Relaxed structures: PbI2 on MoS2

In the stack, the two sheets are strained by up to about 3% to share a cell.

The stack (I18Mo19Pb9S38), relaxed in r2SCAN+rVV10:
84
Lattice="13.7652 0 0 6.8826 11.921 0 0 0 24.4426" pbc="T T F"
S 11.951 0.211 6.995
S 6.521 0.837 6.991
S 1.09 1.465 6.995
S 9.42 2.092 6.994
S 3.985 2.716 6.994
S 12.316 3.344 6.995
S 6.882 3.974 6.996
S 15.213 4.602 6.994
S 9.78 5.229 6.99
S 4.347 5.856 6.991
S 12.678 6.486 6.995
S 7.242 7.111 6.995
S 15.575 7.735 6.995
S 10.144 8.365 6.995
S 18.476 8.994 6.995
S 13.043 9.62 6.994
S 7.606 10.245 6.993
S 15.938 10.876 6.995
S 10.503 11.505 6.995
Mo 0 0.001 8.551
Mo 8.331 0.629 8.554
Mo 2.899 1.255 8.56
Mo 11.229 1.883 8.56
Mo 5.796 2.51 8.556
Mo 14.127 3.136 8.556
Mo 8.693 3.763 8.554
Mo 3.261 4.391 8.551
Mo 11.593 5.02 8.552
Mo 6.159 5.647 8.556
Mo 14.488 6.273 8.559
Mo 9.055 6.902 8.554
Mo 17.387 7.531 8.553
Mo 11.954 8.158 8.558
Mo 6.52 8.783 8.558
Mo 14.855 9.41 8.556
Mo 9.419 10.039 8.555
Mo 17.75 10.666 8.556
Mo 12.315 11.293 8.552
S 11.956 0.206 10.114
S 6.516 0.833 10.108
S 1.084 1.462 10.117
S 9.416 2.092 10.123
S 3.987 2.723 10.121
S 12.316 3.35 10.121
S 6.883 3.974 10.123
S 15.218 4.597 10.116
S 9.783 5.225 10.101
S 4.343 5.859 10.104
S 12.672 6.486 10.12
S 7.246 7.108 10.124
S 15.576 7.734 10.121
S 10.14 8.365 10.122
S 18.475 8.992 10.122
S 13.048 9.623 10.114
S 7.608 10.253 10.108
S 15.938 10.88 10.116
S 10.506 11.501 10.122
I 2.608 1.493 13.678
I 7.2 1.501 13.687
I 11.78 1.501 13.681
I 4.907 5.463 13.693
I 9.482 5.473 13.698
I 14.074 5.47 13.68
I 7.188 9.434 13.688
I 11.775 9.441 13.681
I 16.371 9.439 13.678
Pb 0.31 0.17 15.558
Pb 4.897 0.171 15.559
Pb 9.487 0.171 15.559
Pb 2.604 4.143 15.559
Pb 7.192 4.144 15.562
Pb 11.781 4.143 15.56
Pb 4.9 8.118 15.56
Pb 9.487 8.116 15.561
Pb 14.075 8.116 15.558
I 4.898 2.818 17.434
I 9.489 2.818 17.435
I 14.076 2.819 17.433
I 7.192 6.793 17.436
I 11.782 6.794 17.434
I 16.368 6.792 17.434
I 9.487 10.768 17.434
I 14.076 10.767 17.434
I 18.664 10.766 17.434
